Relaxed crystal structures

Ag2SnTe2Se (Cmc21), relaxed in r2SCAN+rVV10:
{"group": "Cmc2_1", "cell": {"a": 13.449, "b": 7.629, "c": 7.246}, "sites": [["Ag", "8b", 0.1559, 0.1683, 0], ["Sn", "4a", 0, 0.3402, 0.494], ["Te", "8b", 0.1681, 0.1746, 0.379], ["Se", "4a", 0, 0.3385, 0.8631]]}

MgCd2ZnTe4 (I-42m), no spin, relaxed in r2SCAN+rVV10:
{"group": "I-42m", "cell": {"a": 6.397, "c": 12.742}, "sites": [["Mg", "2a", 0, 0, 0], ["Cd", "4d", 0, 0.5, 0.25], ["Zn", "2b", 0, 0, 0.5], ["Te", "8i", 0.2405, 0.2405, 0.3817]]}

MgCd2ZnTe4 (I-4), no spin, relaxed in r2SCAN+rVV10:
{"group": "I-4", "cell": {"a": 6.387, "c": 12.77}, "sites": [["Mg", "2a", 0, 0, 0], ["Cd", "2b", 0, 0, 0.5], ["Cd", "2c", 0, 0.5, 0.25], ["Zn", "2d", 0, 0.5, 0.75], ["Te", "8g", 0.2594, 0.2346, 0.1289]]}
